Relaxed structures: Li2O

The amount of P in Li2O was varied, by putting it in place of one O atom in cells of 48, 24 and 12 atoms. In each cell the atoms and the lattice relaxed.

Li2O (Pnma), relaxed in HISS:
{"group": "Pnma", "cell": {"a": 5.029, "b": 3.073, "c": 5.786}, "sites": [["Li", "4c", 0.0103, 0.25, 0.8411], ["Li", "4c", 0.141, 0.25, 0.4199], ["O", "4c", 0.2461, 0.75, 0.5994]]}

P substituting for O in Li2O (Pnma), 6.25% P, spin-polarized, relaxed in r2SCAN:
48
Lattice="-5.1897 0 -6.0188 5.1674 0 -5.9987 5.1785 -6.2946 0.01" pbc="T T T"
Li -0.029 -0.811 -11.166
Li 2.601 -3.839 -9.946
Li 2.357 -1.089 -9.866
O 3.871 -5.508 -9.609
Li 5.925 -5.508 -9.623
Li 0.618 -2.449 -9.511
O 3.848 -2.353 -9.534
Li 4.442 -3.949 -8.574
Li -0.736 -0.772 -8.584
O 1.348 -3.892 -8.436
O 1.163 -0.857 -8.362
Li 2.732 -5.508 -8.048
Li 2.641 -2.472 -8.014
Li 7.404 -5.508 -7.918
Li 5.179 -5.508 -7.029
Li 5.271 -2.598 -6.908
Li 0.092 -2.123 -6.918
O 3.83 -3.968 -6.682
O -1.349 -0.753 -6.692
Li 1.768 -3.937 -6.536
O -1.29 -3.821 -6.511
O 3.889 -0.9 -6.501
Li -3.411 -0.784 -6.547
Li 1.98 -0.849 -6.452
Li 7.158 -3.872 -6.442
Li 3.109 -5.508 -5.742
O 1.137 -5.508 -5.582
O 6.577 -5.508 -5.631
Li 8.516 -5.508 -5.474
Li 3.378 -2.465 -5.515
Li -1.801 -2.256 -5.525
O 1.329 -2.358 -5.366
O 6.508 -2.363 -5.356
Li 5.22 -4.138 -5.162
Li -0.018 -3.91 -5.157
Li 0.042 -0.583 -5.172
Li 2.368 -3.632 -3.857
Li 2.612 -0.882 -3.937
P 3.862 -5.508 -3.602
O 3.86 -2.368 -3.525
Li 0.629 -2.272 -3.502
Li 6.166 -5.508 -3.349
O 1.174 -3.864 -2.353
O 1.359 -0.829 -2.427
Li 4.533 -3.75 -2.272
Li -0.646 -0.971 -2.283
Li 2.652 -2.249 -2.005
Li 5.048 -5.508 -0.971

P substituting for O in Li2O (Pnma), 6.25% P, spin-polarized, relaxed in PBEsol:
48
Lattice="-5.1917 0 -6.0268 5.1715 0 -6.0085 5.1816 -6.2851 0.0091" pbc="T T T"
Li -0.037 -0.8 -11.174
Li 2.59 -3.834 -9.97
Li 2.356 -1.073 -9.894
O 3.881 -5.499 -9.63
Li 5.946 -5.499 -9.624
O 3.851 -2.343 -9.557
Li 0.621 -2.446 -9.524
Li 4.445 -3.943 -8.587
Li -0.737 -0.771 -8.596
O 1.348 -3.887 -8.443
O 1.169 -0.853 -8.37
Li 2.738 -5.499 -8.062
Li 2.639 -2.453 -8.032
Li 7.447 -5.499 -7.928
Li 5.2 -5.499 -7.04
Li 5.276 -2.586 -6.918
Li 0.095 -2.128 -6.927
O 3.836 -3.961 -6.696
O -1.346 -0.753 -6.706
Li -3.413 -0.785 -6.551
Li 1.769 -3.929 -6.542
O -1.293 -3.819 -6.525
O 3.889 -0.895 -6.516
Li 1.976 -0.847 -6.454
Li 7.157 -3.867 -6.445
Li 3.12 -5.499 -5.752
O 1.143 -5.499 -5.582
O 6.585 -5.499 -5.619
Li 8.527 -5.499 -5.488
Li 3.384 -2.464 -5.527
Li -1.798 -2.25 -5.536
O 1.33 -2.355 -5.368
O 6.512 -2.359 -5.359
Li 5.213 -4.128 -5.161
Li -0.027 -3.914 -5.157
Li 0.032 -0.586 -5.171
Li 2.6 -0.88 -3.953
Li 2.366 -3.64 -3.876
P 3.866 -5.499 -3.617
O 3.861 -2.371 -3.539
Li 0.631 -2.267 -3.507
Li 6.165 -5.499 -3.362
O 1.179 -3.861 -2.352
O 1.358 -0.827 -2.426
Li 4.527 -3.749 -2.282
Li -0.655 -0.965 -2.291
Li 2.649 -2.261 -2.014
Li 5.072 -5.499 -0.984

P substituting for O in Li2O (Pnma), 6.25% P, spin-polarized, relaxed in HISS:
48
Lattice="-5.1657 0 -5.9911 5.1418 0 -5.9696 5.1537 -6.2667 0.0107" pbc="T T T"
Li -0.026 -0.809 -11.115
Li 2.597 -3.822 -9.892
Li 2.34 -1.098 -9.817
O 3.845 -5.483 -9.561
Li 5.89 -5.483 -9.579
Li 0.61 -2.44 -9.466
O 3.827 -2.341 -9.485
Li 4.418 -3.931 -8.532
Li -0.736 -0.769 -8.542
O 1.341 -3.877 -8.396
O 1.155 -0.852 -8.326
Li 2.709 -5.483 -8.01
Li 2.627 -2.466 -7.976
Li 7.348 -5.483 -7.878
Li 5.143 -5.483 -6.995
Li 5.242 -2.588 -6.876
Li 0.088 -2.112 -6.887
O -1.341 -0.749 -6.656
O 3.812 -3.951 -6.645
Li 1.759 -3.918 -6.504
O -1.281 -3.803 -6.479
O 3.873 -0.897 -6.468
Li -3.394 -0.782 -6.515
Li 7.127 -3.853 -6.415
Li 1.974 -0.847 -6.426
Li 3.09 -5.483 -5.719
O 1.131 -5.483 -5.554
O 6.544 -5.483 -5.611
Li 3.364 -2.452 -5.484
Li -1.79 -2.248 -5.495
Li 8.475 -5.483 -5.448
O 6.474 -2.354 -5.33
O 1.32 -2.346 -5.341
Li 0.05 -0.584 -5.158
Li 5.204 -4.116 -5.148
Li -0.014 -3.891 -5.135
Li 2.609 -0.878 -3.912
Li 2.352 -3.602 -3.837
P 3.84 -5.483 -3.584
O 3.839 -2.359 -3.505
Li 0.622 -2.26 -3.486
Li 6.144 -5.483 -3.34
O 1.353 -0.823 -2.416
O 1.167 -3.848 -2.346
Li 4.514 -3.73 -2.258
Li -0.639 -0.97 -2.268
Li 2.639 -2.234 -1.995
Li 5.024 -5.483 -0.962

P substituting for O in Li2O (Pnma), 12.5% P, spin-polarized, relaxed in r2SCAN:
24
Lattice="-5.8305 3.386 -0.8395 5.8305 3.386 0.8395 -0.9577 -3.386 -5.8348" pbc="T T T"
O -5.357 0.846 -6.25
O -2.38 -0.764 -6.019
O -2.38 2.457 -6.019
O 0.635 0.846 -5.552
Li -1.272 0.846 -5.538
Li -1.145 -1.39 -4.725
Li -1.145 3.083 -4.725
Li -3.36 -0.629 -4.433
Li -3.36 2.322 -4.433
Li -5.432 0.846 -4.337
Li 0.514 0.846 -3.669
O -4.688 2.675 -3.166
O -1.493 4.232 -3.165
P -1.845 0.846 -3.13
O 1.143 2.404 -2.327
Li 2.466 0.846 -2.12
Li -0.833 2.797 -1.99
Li 1.686 4.232 -1.628
Li 0.295 0.846 -1.283
Li 4.997 2.282 -1.15
Li -4.085 2.558 -1.172
Li -2.391 4.232 -0.574
Li 1.745 2.521 -0.333
Li 3.575 4.232 0.208

P substituting for O in Li2O (Pnma), 12.5% P, spin-polarized, relaxed in HISS:
24
Lattice="-5.8127 3.3656 -0.8506 5.8127 3.3656 0.8506 -0.9682 -3.3656 -5.8185" pbc="T T T"
O -5.347 0.841 -6.243
O -2.378 -0.762 -6.001
O -2.378 2.444 -6.001
Li -1.285 0.841 -5.516
O 0.617 0.841 -5.528
Li -1.152 -1.389 -4.716
Li -1.152 3.072 -4.716
Li -3.369 -0.618 -4.441
Li -3.369 2.3 -4.441
Li -5.434 0.841 -4.333
Li 0.504 0.841 -3.652
O -4.679 2.658 -3.17
P -1.855 0.841 -3.113
O -1.495 4.207 -3.148
O 1.134 2.39 -2.319
Li 2.451 0.841 -2.117
Li -0.823 2.779 -1.975
Li 1.664 4.207 -1.616
Li 0.3 0.841 -1.279
Li -4.08 2.541 -1.184
Li 4.99 2.269 -1.124
Li -2.372 4.207 -0.596
Li 1.733 2.508 -0.333
Li 3.564 4.207 0.218

P substituting for O in Li2O (Pnma), 25% P, spin-polarized, relaxed in r2SCAN:
12
Lattice="0 -2.9356 0 -5.3018 0 -0.0012 0.0016 0 -7.3709" pbc="T T T"
Li -1.874 -2.202 -7.189
O -3.897 -2.202 -6.906
Li -5.29 -0.734 -6.472
Li -3.154 -0.734 -5.7
P -1.354 -2.202 -4.575
Li -4.264 -2.202 -3.56
Li -0.662 -0.734 -2.662
O -4.098 -0.734 -2.355
Li -2.61 -2.202 -2.199
Li -5.121 -2.202 -1.126
O -1.378 -0.734 -0.859
Li -3.4 -0.734 -0.63

P substituting for O in Li2O (Pnma), 25% P, spin-polarized, relaxed in PBEsol:
12
Lattice="0 -2.9308 0 -5.308 0 -0.0006 0.0024 0 -7.334" pbc="T T T"
Li -1.87 -2.198 -7.144
O -3.908 -2.198 -6.845
Li -5.296 -0.733 -6.418
Li -3.15 -0.733 -5.653
P -1.344 -2.198 -4.572
Li -4.269 -2.198 -3.547
Li -0.667 -0.733 -2.679
O -4.108 -0.733 -2.347
Li -2.588 -2.198 -2.179
Li -5.134 -2.198 -1.131
O -1.395 -0.733 -0.874
Li -3.412 -0.733 -0.62

P substituting for O in Li2O (Pnma), 25% P, spin-polarized, relaxed in HISS:
12
Lattice="0 -2.9167 0 -5.2675 0 0.0016 0.0055 0 -7.3699" pbc="T T T"
Li -1.859 -2.188 -7.186
O -3.867 -2.188 -6.91
Li -5.251 -0.729 -6.493
Li -3.144 -0.729 -5.711
P -1.347 -2.188 -4.57
Li -4.229 -2.188 -3.551
Li -0.654 -0.729 -2.648
O -4.068 -0.729 -2.347
Li -2.603 -2.188 -2.191
Li -5.086 -2.188 -1.121
O -1.359 -0.729 -0.849
Li -3.372 -0.729 -0.63
